Relaxed structures: Pmmn TaNi3(010) on F-43m BAs(110)

5 cells of TaNi3(010) on 6 of BAs(110), with [201] along [001]; the film is strained by +4.3% and −1.5% in the plane and −0.6% along its normal. The learned potential PET-MAD placed the film on the substrate, for up to three pairs of terminations. DFT then relaxed up to 6 Å on each side of the interface, with the rest of the substrate held and the rest of the film rigid, and the same atoms of each slab alone.

The interface (84 As, 84 B, 75 Ni and 25 Ta atoms), relaxed in r2SCAN+rVV10:
268
Lattice="0 9.5609 0 -10.1409 0 0 0 0 48" pbc="T T F"
As -6.764 1.116 6.628
As -3.384 1.116 6.628
As -0.003 1.116 6.628
As -6.764 5.897 6.628
As -3.384 5.897 6.628
As -0.003 5.897 6.628
B -8.454 2.119 7.155
B -5.073 2.119 7.155
B -1.693 2.119 7.155
B -8.454 6.899 7.155
B -5.073 6.899 7.155
B -1.693 6.899 7.155
As -8.451 3.611 8.469
As -5.071 3.611 8.469
As -1.69 3.611 8.469
B -6.762 4.776 8.454
B -3.381 4.776 8.454
B -0.001 4.776 8.454
As -8.451 8.392 8.469
As -5.071 8.392 8.469
As -1.69 8.392 8.469
B -6.762 9.556 8.454
B -3.381 9.556 8.454
B -0.001 9.556 8.454
As -10.138 1.188 10.155
As -6.758 1.188 10.155
As -3.378 1.188 10.155
B -8.448 2.383 10.172
B -5.068 2.383 10.172
B -1.688 2.383 10.172
As -10.138 5.969 10.155
As -6.758 5.969 10.155
As -3.378 5.969 10.155
B -8.448 7.164 10.172
B -5.068 7.164 10.172
B -1.688 7.164 10.172
B -6.761 0 11.848
B -3.38 0 11.848
B 0 0 11.848
As -8.451 3.585 11.848
As -5.07 3.585 11.848
As -1.69 3.585 11.848
B -6.761 4.78 11.848
B -3.38 4.78 11.848
B 0 4.78 11.848
As -8.451 8.366 11.848
As -5.07 8.366 11.848
As -1.69 8.366 11.848
As -6.761 1.195 13.538
As -3.38 1.195 13.538
As 0 1.195 13.538
B -8.451 2.39 13.538
B -5.07 2.39 13.538
B -1.69 2.39 13.538
As -6.761 5.976 13.538
As -3.38 5.976 13.538
As 0 5.976 13.538
B -8.451 7.171 13.538
B -5.07 7.171 13.538
B -1.69 7.171 13.538
B -6.761 0 15.228
B -3.38 0 15.228
B 0 0 15.228
As -8.451 3.585 15.228
As -5.07 3.585 15.228
As -1.69 3.585 15.228
B -6.761 4.78 15.228
B -3.38 4.78 15.228
B 0 4.78 15.228
As -8.451 8.366 15.228
As -5.07 8.366 15.228
As -1.69 8.366 15.228
As -6.761 1.195 16.918
As -3.38 1.195 16.918
As 0 1.195 16.918
B -8.451 2.39 16.918
B -5.07 2.39 16.918
B -1.69 2.39 16.918
As -6.761 5.976 16.918
As -3.38 5.976 16.918
As 0 5.976 16.918
B -8.451 7.171 16.918
B -5.07 7.171 16.918
B -1.69 7.171 16.918
B -6.761 0 18.608
B -3.38 0 18.608
B 0 0 18.608
As -8.451 3.585 18.608
As -5.07 3.585 18.608
As -1.69 3.585 18.608
B -6.761 4.78 18.608
B -3.38 4.78 18.608
B 0 4.78 18.608
As -8.451 8.366 18.608
As -5.07 8.366 18.608
As -1.69 8.366 18.608
As -6.761 1.195 20.298
As -3.38 1.195 20.298
As 0 1.195 20.298
B -8.451 2.39 20.298
B -5.07 2.39 20.298
B -1.69 2.39 20.298
As -6.761 5.976 20.298
As -3.38 5.976 20.298
As 0 5.976 20.298
B -8.451 7.171 20.298
B -5.07 7.171 20.298
B -1.69 7.171 20.298
B -6.761 0 21.988
B -3.38 0 21.988
B 0 0 21.988
As -8.451 3.585 21.988
As -5.07 3.585 21.988
As -1.69 3.585 21.988
B -6.761 4.78 21.988
B -3.38 4.78 21.988
B 0 4.78 21.988
As -8.451 8.366 21.988
As -5.07 8.366 21.988
As -1.69 8.366 21.988
As -6.761 1.195 23.679
As -3.38 1.195 23.679
As 0 1.195 23.679
B -8.451 2.39 23.679
B -5.07 2.39 23.679
B -1.69 2.39 23.679
As -6.761 5.976 23.679
As -3.38 5.976 23.679
As 0 5.976 23.679
B -8.451 7.171 23.679
B -5.07 7.171 23.679
B -1.69 7.171 23.679
As -5.07 3.628 25.295
B -0.007 4.724 25.321
B -3.373 4.779 25.34
As -8.443 8.386 25.35
B -10.135 0.012 25.418
B -3.382 0.006 25.421
As -1.702 3.547 25.376
As -8.437 3.578 25.351
B -6.771 4.79 25.355
As -5.066 8.366 25.373
As -1.685 8.386 25.409
B -6.741 9.547 25.354
B -5.057 2.408 26.87
As -10.131 5.941 26.947
As -6.698 1.185 27.029
B -8.412 2.349 26.989
As -3.397 5.99 27.019
B -8.474 7.15 26.958
B -1.683 7.131 27.041
B -5.098 7.156 27.033
B -1.685 2.358 27.103
As -6.788 5.962 27.08
As -10.095 1.204 27.16
As -3.436 1.183 27.169
As -4.935 3.562 28.555
As -1.687 3.712 28.68
B -6.701 4.692 28.702
B -3.376 4.852 28.716
As -8.165 3.303 28.77
B -0.053 5.058 28.761
As -8.819 8.08 28.762
As -5.182 8.07 28.89
B -6.16 0.481 28.98
B -9.688 0.384 29.058
B -4.298 0.5 29.102
As -1.645 7.703 29.101
Ni -7.788 1.109 30.025
Ni -1.249 0.194 30.136
Ni -9.958 6.53 30.143
Ni -7.11 8.326 30.148
Ni -5.379 2.006 30.15
Ni -3.27 6.139 30.237
Ni -3.454 8.606 30.241
Ni -9.621 4.086 30.299
Ni -5.596 4.804 30.354
Ni -1.517 2.592 30.55
Ni -7.734 5.844 31.239
Ta -9.377 8.896 31.344
Ta -3.354 1.29 31.423
Ni -9.68 1.849 31.423
Ta -7.418 3.261 31.424
Ni -3.638 3.843 31.357
Ni -5.645 0.058 31.475
Ta -1.425 5.077 31.542
Ta -5.353 7.019 31.451
Ni -1.608 7.635 31.516
Ni -7.633 0.938 32.623
Ni -9.68 6.659 32.645
Ni -7.337 8.006 32.649
Ni -1.26 0.354 32.651
Ni -5.338 2.274 32.661
Ni -9.4 4.153 32.695
Ni -5.619 4.755 32.731
Ni -3.579 8.585 32.713
Ni -1.547 2.827 32.833
Ni -3.336 6.092 32.751
Ni -3.229 1.222 33.929
Ta -9.617 1.876 33.91
Ni -7.295 3.148 33.915
Ta -3.563 3.798 33.918
Ta -7.62 5.723 33.855
Ni -5.291 6.989 33.939
Ta -1.512 7.633 33.948
Ni -9.302 8.872 33.887
Ta -5.582 9.556 33.922
Ni -1.199 5.066 33.963
Ni -1.263 0.356 35.16
Ni -7.645 0.938 35.181
Ni -5.328 2.273 35.166
Ni -1.562 2.862 35.238
Ni -9.369 4.177 35.169
Ni -5.634 4.777 35.193
Ni -3.313 6.093 35.189
Ni -9.66 6.681 35.177
Ni -7.363 7.992 35.159
Ni -3.597 8.602 35.198
Ni -5.684 0.061 36.429
Ta -3.338 1.319 36.428
Ni -9.74 1.973 36.429
Ta -7.395 3.231 36.428
Ni -3.656 3.885 36.429
Ta -1.31 5.143 36.428
Ni -7.712 5.797 36.429
Ta -5.367 7.055 36.428
Ni -1.628 7.71 36.429
Ta -9.423 8.967 36.428
Ni -1.278 0.36 37.679
Ni -7.652 0.953 37.681
Ni -5.334 2.272 37.679
Ni -1.568 2.865 37.681
Ni -9.39 4.184 37.679
Ni -5.624 4.777 37.681
Ni -3.306 6.096 37.679
Ni -9.681 6.689 37.681
Ni -7.362 8.008 37.679
Ni -3.596 8.602 37.681
Ni -3.248 1.249 38.928
Ni -7.304 3.161 38.928
Ni -1.22 5.073 38.928
Ni -5.276 6.985 38.928
Ni -9.332 8.897 38.928
Ta -9.648 1.905 38.969
Ta -3.563 3.817 38.969
Ta -7.62 5.73 38.969
Ta -1.535 7.642 38.969
Ta -5.591 9.554 38.969
Ni -1.3 0.376 40.208
Ni -7.636 0.955 40.237
Ni -5.357 2.288 40.208
Ni -1.552 2.867 40.237
Ni -9.413 4.2 40.208
Ni -5.608 4.779 40.237
Ni -3.328 6.112 40.208
Ni -9.664 6.692 40.237
Ni -7.385 8.024 40.208
Ni -3.58 8.604 40.237
Ta -3.388 1.354 41.274
Ta -7.445 3.266 41.274
Ta -1.36 5.178 41.274
Ta -5.417 7.09 41.274
Ta -9.473 9.002 41.274
Ni -5.645 0.052 41.401
Ni -9.701 1.964 41.401
Ni -3.617 3.877 41.401
Ni -7.673 5.789 41.401
Ni -1.589 7.701 41.401

The strained slab of Pmmn TaNi3(010) alone (75 Ni and 25 Ta atoms), relaxed in r2SCAN+rVV10:
100
Lattice="0 9.5609 0 -10.1409 0 0 0 0 25.6" pbc="T T F"
Ni -1.316 0.393 7.239
Ni -5.372 2.306 7.239
Ni -9.428 4.218 7.239
Ni -3.344 6.131 7.239
Ni -7.4 8.043 7.239
Ni -7.603 0.973 7.294
Ni -1.519 2.884 7.294
Ni -5.575 4.797 7.294
Ni -9.631 6.709 7.294
Ni -3.546 8.621 7.294
Ni -5.646 0.046 8.253
Ni -9.702 1.958 8.253
Ni -3.617 3.87 8.253
Ni -7.674 5.782 8.253
Ni -1.589 7.694 8.253
Ta -3.344 1.333 8.401
Ta -7.401 3.245 8.401
Ta -1.316 5.157 8.401
Ta -5.373 7.07 8.401
Ta -9.429 8.982 8.401
Ni -1.274 0.352 9.656
Ni -7.624 0.937 9.658
Ni -5.331 2.264 9.656
Ni -1.54 2.849 9.658
Ni -9.387 4.176 9.656
Ni -5.596 4.761 9.658
Ni -3.302 6.089 9.656
Ni -9.652 6.674 9.658
Ni -7.359 8.001 9.656
Ni -3.568 8.586 9.658
Ta -9.617 1.883 10.839
Ta -3.532 3.795 10.839
Ta -7.588 5.707 10.839
Ta -1.504 7.619 10.839
Ta -5.56 9.531 10.839
Ni -3.231 1.235 10.878
Ni -7.287 3.147 10.878
Ni -1.203 5.059 10.878
Ni -5.259 6.971 10.878
Ni -9.316 8.883 10.878
Ni -1.257 0.344 12.115
Ni -7.628 0.934 12.13
Ni -5.314 2.257 12.115
Ni -1.544 2.847 12.13
Ni -9.37 4.169 12.115
Ni -5.6 4.759 12.13
Ni -3.286 6.081 12.115
Ni -9.656 6.671 12.13
Ni -7.342 7.993 12.115
Ni -3.572 8.583 12.13
Ni -5.667 0.049 13.37
Ta -3.321 1.307 13.369
Ni -9.723 1.961 13.37
Ta -7.378 3.219 13.369
Ni -3.639 3.873 13.37
Ta -1.293 5.131 13.369
Ni -7.695 5.786 13.37
Ta -5.35 7.043 13.369
Ni -1.611 7.698 13.37
Ta -9.406 8.956 13.369
Ni -1.26 0.348 14.62
Ni -7.635 0.941 14.622
Ni -5.317 2.26 14.62
Ni -1.551 2.853 14.622
Ni -9.373 4.172 14.62
Ni -5.607 4.766 14.622
Ni -3.289 6.084 14.62
Ni -9.664 6.678 14.622
Ni -7.345 7.997 14.62
Ni -3.579 8.59 14.622
Ni -3.231 1.237 15.869
Ta -9.631 1.893 15.91
Ni -7.287 3.149 15.869
Ta -3.546 3.806 15.91
Ni -1.203 5.061 15.869
Ta -7.602 5.718 15.91
Ni -5.259 6.973 15.869
Ta -1.518 7.63 15.91
Ni -9.315 8.886 15.869
Ta -5.574 9.542 15.91
Ni -1.283 0.364 17.149
Ni -5.34 2.276 17.149
Ni -9.396 4.188 17.149
Ni -3.311 6.101 17.149
Ni -7.368 8.013 17.149
Ni -7.619 0.943 17.178
Ni -1.534 2.856 17.178
Ni -5.591 4.768 17.178
Ni -9.647 6.68 17.178
Ni -3.563 8.592 17.178
Ta -3.371 1.342 18.214
Ta -7.428 3.254 18.214
Ta -1.343 5.166 18.214
Ta -5.399 7.079 18.214
Ta -9.456 8.991 18.214
Ni -5.628 0.04 18.342
Ni -9.684 1.953 18.342
Ni -3.6 3.865 18.342
Ni -7.656 5.777 18.342
Ni -1.571 7.689 18.342

The interface (84 As, 84 B, 75 Ni and 25 Ta atoms), relaxed in r2SCAN+rVV10:
268
Lattice="0 9.5609 0 -10.1409 0 0 0 0 50.4" pbc="T T F"
As -6.764 1.116 7.563
As -3.384 1.116 7.563
As -0.003 1.116 7.563
As -6.764 5.897 7.563
As -3.384 5.897 7.563
As -0.003 5.897 7.563
B -8.454 2.119 8.09
B -5.073 2.119 8.09
B -1.693 2.119 8.09
B -8.454 6.899 8.09
B -5.073 6.899 8.09
B -1.693 6.899 8.09
As -8.451 3.611 9.405
As -5.071 3.611 9.405
As -1.69 3.611 9.405
B -6.762 4.776 9.389
B -3.381 4.776 9.389
B -0.001 4.776 9.389
As -8.451 8.392 9.405
As -5.071 8.392 9.405
As -1.69 8.392 9.405
B -6.762 9.556 9.389
B -3.381 9.556 9.389
B -0.001 9.556 9.389
As -10.138 1.188 11.091
As -6.758 1.188 11.091
As -3.378 1.188 11.091
B -8.448 2.383 11.107
B -5.068 2.383 11.107
B -1.688 2.383 11.107
As -10.138 5.969 11.091
As -6.758 5.969 11.091
As -3.378 5.969 11.091
B -8.448 7.164 11.107
B -5.068 7.164 11.107
B -1.688 7.164 11.107
B -6.761 0 12.783
B -3.38 0 12.783
B 0 0 12.783
As -8.451 3.585 12.783
As -5.07 3.585 12.783
As -1.69 3.585 12.783
B -6.761 4.78 12.783
B -3.38 4.78 12.783
B 0 4.78 12.783
As -8.451 8.366 12.783
As -5.07 8.366 12.783
As -1.69 8.366 12.783
As -6.761 1.195 14.473
As -3.38 1.195 14.473
As 0 1.195 14.473
B -8.451 2.39 14.473
B -5.07 2.39 14.473
B -1.69 2.39 14.473
As -6.761 5.976 14.473
As -3.38 5.976 14.473
As 0 5.976 14.473
B -8.451 7.171 14.473
B -5.07 7.171 14.473
B -1.69 7.171 14.473
B -6.761 0 16.163
B -3.38 0 16.163
B 0 0 16.163
As -8.451 3.585 16.163
As -5.07 3.585 16.163
As -1.69 3.585 16.163
B -6.761 4.78 16.163
B -3.38 4.78 16.163
B 0 4.78 16.163
As -8.451 8.366 16.163
As -5.07 8.366 16.163
As -1.69 8.366 16.163
As -6.761 1.195 17.853
As -3.38 1.195 17.853
As 0 1.195 17.853
B -8.451 2.39 17.853
B -5.07 2.39 17.853
B -1.69 2.39 17.853
As -6.761 5.976 17.853
As -3.38 5.976 17.853
As 0 5.976 17.853
B -8.451 7.171 17.853
B -5.07 7.171 17.853
B -1.69 7.171 17.853
B -6.761 0 19.544
B -3.38 0 19.544
B 0 0 19.544
As -8.451 3.585 19.544
As -5.07 3.585 19.544
As -1.69 3.585 19.544
B -6.761 4.78 19.544
B -3.38 4.78 19.544
B 0 4.78 19.544
As -8.451 8.366 19.544
As -5.07 8.366 19.544
As -1.69 8.366 19.544
As -6.761 1.195 21.234
As -3.38 1.195 21.234
As 0 1.195 21.234
B -8.451 2.39 21.234
B -5.07 2.39 21.234
B -1.69 2.39 21.234
As -6.761 5.976 21.234
As -3.38 5.976 21.234
As 0 5.976 21.234
B -8.451 7.171 21.234
B -5.07 7.171 21.234
B -1.69 7.171 21.234
B -6.761 0 22.924
B -3.38 0 22.924
B 0 0 22.924
As -8.451 3.585 22.924
As -5.07 3.585 22.924
As -1.69 3.585 22.924
B -6.761 4.78 22.924
B -3.38 4.78 22.924
B 0 4.78 22.924
As -8.451 8.366 22.924
As -5.07 8.366 22.924
As -1.69 8.366 22.924
As -6.761 1.195 24.614
As -3.38 1.195 24.614
As 0 1.195 24.614
B -8.451 2.39 24.614
B -5.07 2.39 24.614
B -1.69 2.39 24.614
As -6.761 5.976 24.614
As -3.38 5.976 24.614
As 0 5.976 24.614
B -8.451 7.171 24.614
B -5.07 7.171 24.614
B -1.69 7.171 24.614
B -6.768 0.008 26.286
As -8.445 3.636 26.263
As -5.062 3.586 26.291
B -6.748 4.776 26.268
B -3.388 4.774 26.329
B -0.013 4.779 26.309
As -8.453 8.351 26.299
As -5.079 8.381 26.271
As -1.69 8.356 26.303
B -10.123 9.546 26.305
B -3.377 9.55 26.285
As -1.689 3.576 26.366
As -6.736 1.262 27.943
B -8.421 2.476 27.905
B -5.128 7.172 27.917
As -10.047 1.225 27.964
As -3.341 1.179 27.981
B -5.029 2.401 27.971
As -6.794 5.941 27.96
As -0.04 5.934 28.034
B -8.474 7.113 27.956
B -1.713 7.12 27.95
B -1.636 2.334 28.061
As -3.452 5.964 28.05
B -6.787 0.111 29.6
As -8.253 8.236 29.646
As -5.062 8.42 29.581
B -3.299 9.484 29.625
As -5.205 3.519 29.718
As -1.79 8.164 29.698
B -9.525 0.53 29.806
As -8.496 3.546 29.815
B -0.157 4.795 29.779
B -6.749 4.91 29.751
B -3.782 5.077 29.962
As -1.643 2.845 30.148
Ni -1.932 5.138 30.675
Ni -4.082 1.245 30.802
Ni -7.78 1.438 30.829
Ni -6.063 6.628 30.773
Ni -10.093 8.686 30.944
Ni -10.046 4.168 31.67
Ni -3.99 6.073 31.735
Ni -2.072 0.309 31.763
Ni -5.915 2.402 31.827
Ta -9.956 1.563 31.925
Ta -3.632 3.533 31.9
Ta -7.771 5.296 31.923
Ni -8.068 7.752 31.922
Ta -5.877 9.267 31.924
Ta -1.801 7.281 32.103
Ni -8.057 3.046 33.041
Ni -9.802 6.331 33.122
Ni -7.809 0.571 33.17
Ni -3.991 1.169 33.176
Ni -1.725 2.506 33.213
Ni -5.717 4.45 33.167
Ni -1.898 4.996 33.187
Ni -5.976 6.925 33.187
Ni -3.768 8.228 33.191
Ni -10.051 8.828 33.249
Ta -1.943 0.215 34.374
Ni -9.762 1.479 34.416
Ta -5.999 2.158 34.351
Ni -3.671 3.395 34.402
Ta -10.006 4.035 34.357
Ni -7.688 5.289 34.392
Ta -3.939 5.944 34.388
Ta -8.002 7.848 34.419
Ni -5.701 9.154 34.41
Ni -1.604 7.218 34.476
Ni -7.771 0.592 35.645
Ni -4.002 1.183 35.648
Ni -8.052 3.088 35.64
Ni -9.782 6.311 35.646
Ni -1.684 2.497 35.657
Ni -5.732 4.409 35.661
Ni -1.954 4.992 35.661
Ni -6.007 6.912 35.665
Ni -3.716 8.24 35.663
Ni -10.083 8.837 35.687
Ni -2.032 0.291 36.907
Ta -9.827 1.548 36.906
Ni -6.088 2.203 36.907
Ta -3.742 3.461 36.906
Ni -0.004 4.115 36.907
Ta -7.799 5.373 36.906
Ni -4.06 6.027 36.907
Ta -1.714 7.285 36.906
Ni -8.116 7.939 36.907
Ta -5.771 9.197 36.906
Ni -3.999 1.179 38.139
Ni -8.056 3.092 38.139
Ni -1.971 5.004 38.139
Ni -6.027 6.916 38.139
Ni -10.084 8.828 38.139
Ni -7.763 0.584 38.166
Ni -1.679 2.496 38.166
Ni -5.735 4.408 38.166
Ni -9.792 6.32 38.166
Ni -3.707 8.232 38.166
Ta -1.93 0.209 39.433
Ni -9.739 1.474 39.419
Ta -5.986 2.122 39.433
Ni -3.654 3.386 39.419
Ta -10.043 4.034 39.433
Ni -7.71 5.299 39.419
Ta -3.958 5.946 39.433
Ni -1.626 7.211 39.419
Ta -8.015 7.858 39.433
Ni -5.682 9.123 39.419
Ni -3.963 1.146 40.584
Ni -8.019 3.058 40.584
Ni -1.935 4.971 40.584
Ni -5.991 6.883 40.584
Ni -10.047 8.795 40.584
Ni -7.795 0.576 40.703
Ni -1.71 2.488 40.703
Ni -5.767 4.4 40.703
Ni -9.823 6.312 40.703
Ni -3.739 8.225 40.703
Ta -9.886 1.513 41.844
Ta -3.801 3.426 41.844
Ta -7.857 5.338 41.844
Ta -1.773 7.25 41.844
Ta -5.829 9.162 41.844
Ni -1.977 0.233 41.955
Ni -6.033 2.145 41.955
Ni -10.089 4.057 41.955
Ni -4.005 5.969 41.955
Ni -8.061 7.881 41.955
Ni -4.002 1.038 42.873
Ni -8.058 2.95 42.873
Ni -1.973 4.862 42.873
Ni -6.03 6.774 42.873
Ni -10.086 8.686 42.873

The strained slab of Pmmn TaNi3(010) alone (75 Ni and 25 Ta atoms), relaxed in r2SCAN+rVV10:
100
Lattice="0 9.5609 0 -10.1409 0 0 0 0 25.6" pbc="T T F"
Ni -7.824 0.622 6.778
Ni -10.014 8.941 6.842
Ni -4.015 1.081 6.869
Ni -1.996 4.883 6.883
Ni -6.011 6.861 6.869
Ni -1.968 0.281 7.782
Ni -6.091 2.2 7.771
Ni -10.088 4.143 7.822
Ni -3.993 6.022 7.78
Ni -8.062 7.946 7.778
Ta -9.86 1.587 7.943
Ta -3.834 3.462 7.922
Ta -1.772 7.315 7.922
Ta -5.815 9.231 7.927
Ta -7.836 5.456 7.962
Ni -8.028 3.116 8.996
Ni -1.726 2.534 9.065
Ni -5.765 4.433 9.057
Ni -9.815 6.375 9.069
Ni -3.716 8.256 9.066
Ni -7.775 0.61 9.167
Ni -3.945 1.179 9.164
Ni -1.927 5.014 9.158
Ni -5.979 6.909 9.168
Ni -10.056 8.829 9.152
Ta -1.913 0.232 10.321
Ta -5.985 2.156 10.294
Ni -3.652 3.415 10.345
Ta -10.014 4.045 10.29
Ni -7.708 5.304 10.344
Ta -3.938 5.967 10.324
Ni -1.629 7.231 10.342
Ta -8.001 7.864 10.336
Ni -9.744 1.5 10.356
Ni -5.676 9.155 10.357
Ni -7.759 0.613 11.608
Ni -3.986 1.207 11.608
Ni -1.674 2.525 11.592
Ni -8.034 3.107 11.581
Ni -5.734 4.432 11.594
Ni -1.952 5.022 11.608
Ni -9.792 6.337 11.594
Ni -6.007 6.938 11.617
Ni -3.701 8.261 11.594
Ni -10.069 8.84 11.609
Ni -2.025 0.315 12.851
Ta -9.821 1.572 12.851
Ni -6.081 2.227 12.851
Ta -3.736 3.485 12.851
Ni -10.138 4.139 12.851
Ta -7.792 5.397 12.851
Ni -4.053 6.051 12.851
Ta -1.708 7.309 12.851
Ni -8.11 7.963 12.851
Ta -5.764 9.221 12.851
Ni -7.757 0.608 14.111
Ni -3.993 1.204 14.084
Ni -1.672 2.52 14.111
Ni -8.049 3.116 14.084
Ni -5.729 4.432 14.111
Ni -1.965 5.028 14.084
Ni -9.785 6.344 14.111
Ni -6.021 6.94 14.084
Ni -3.701 8.256 14.111
Ni -10.077 8.852 14.084
Ta -1.924 0.234 15.378
Ni -9.732 1.498 15.363
Ta -5.98 2.146 15.378
Ni -3.648 3.41 15.363
Ta -10.036 4.058 15.378
Ni -7.704 5.323 15.363
Ta -3.952 5.97 15.378
Ni -1.619 7.235 15.363
Ta -8.008 7.882 15.378
Ni -5.676 9.147 15.363
Ni -3.956 1.17 16.529
Ni -8.013 3.082 16.529
Ni -1.928 4.995 16.529
Ni -5.984 6.907 16.529
Ni -10.041 8.819 16.529
Ni -7.789 0.6 16.648
Ni -1.704 2.512 16.648
Ni -5.76 4.424 16.648
Ni -9.817 6.337 16.648
Ni -3.732 8.249 16.648
Ta -9.879 1.537 17.788
Ta -3.794 3.45 17.788
Ta -7.851 5.362 17.788
Ta -1.766 7.274 17.788
Ta -5.823 9.186 17.788
Ni -1.97 0.257 17.9
Ni -6.027 2.169 17.9
Ni -10.083 4.081 17.9
Ni -3.998 5.993 17.9
Ni -8.055 7.905 17.9
Ni -3.995 1.062 18.817
Ni -8.051 2.974 18.817
Ni -1.967 4.886 18.817
Ni -6.023 6.798 18.817
Ni -10.08 8.71 18.817
